Relaxed point defects in Ti5O2 (C2/c)

Each is one defect in a periodic cell, named by the atoms that it adds and removes. Nearby atoms may have rearranged, and its site needn't be the most stable one. Unless it was free, the lattice is the bulk crystal's, which may come from another functional.

One interstitial N atom (NO20Ti50), relaxed in r2SCAN with the lattice free:
71
Lattice="-7.9915 2.5836 5.3911 6.5052 7.7613 0.0062 -5.0071 7.755 -5.3981" pbc="T T T"
Ti 0.121 13.336 -5.16
O -0.724 11.627 -4.327
Ti -5.349 8.231 -4.076
O -3.465 9.027 -3.795
Ti -1.58 9.903 -3.542
Ti -1.58 15.079 -3.538
Ti -4.311 5.574 -2.974
Ti -4.321 10.737 -2.975
Ti -0.621 7.324 -2.459
Ti -7.123 9.903 -2.469
Ti -0.618 12.511 -2.455
Ti -3.353 8.172 -1.897
Ti 3.141 10.763 -1.873
Ti -3.361 13.357 -1.891
O -1.481 3.877 -1.638
O -1.471 9.049 -1.635
O -7.977 11.634 -1.628
O -1.479 14.229 -1.64
Ti 0.406 4.663 -1.362
Ti -6.096 7.259 -1.365
Ti 0.416 9.845 -1.365
Ti -6.083 12.398 -1.366
O -4.133 11.639 -1.154
O -4.207 6.469 -1.098
O 2.301 9.044 -1.081
O -4.197 16.816 -1.089
Ti -2.329 5.593 -0.841
Ti -8.821 8.174 -0.846
Ti 4.175 8.178 -0.83
Ti -2.313 10.755 -0.839
Ti -8.841 13.351 -0.842
Ti -5.056 4.746 -0.273
Ti 1.447 7.327 -0.266
Ti -5.046 9.945 -0.254
Ti -5.045 15.086 -0.285
Ti -1.381 2.996 0.238
Ti -1.377 8.167 0.245
Ti -1.37 13.34 0.234
Ti -7.868 10.773 0.28
N -6.035 11.633 0.574
Ti 2.397 4.731 0.813
Ti -4.107 7.33 0.801
Ti -10.614 9.896 0.807
Ti 2.396 9.912 0.812
Ti -4.114 12.475 0.784
O -8.739 9.017 1.049
O -2.231 1.268 1.06
O -2.227 6.444 1.062
O -2.222 11.627 1.06
Ti -0.335 5.661 1.326
Ti -6.851 8.216 1.341
Ti -0.331 10.834 1.34
Ti -6.848 13.348 1.345
O -4.948 3.86 1.604
O 1.55 6.449 1.61
O -4.959 9.04 1.607
O -4.96 14.186 1.597
Ti -3.068 4.741 1.868
Ti -9.583 7.306 1.854
Ti -3.054 9.909 1.861
Ti -5.798 5.583 2.428
Ti 0.697 8.178 2.427
Ti -5.851 10.777 2.414
Ti -2.114 7.332 2.942
Ti -2.109 12.509 2.936
Ti -4.843 3.004 3.505
Ti -4.854 8.185 3.502
O -2.974 9.058 3.757
Ti -1.081 9.845 4.032
O -5.697 6.474 4.301
Ti -6.548 4.739 5.118
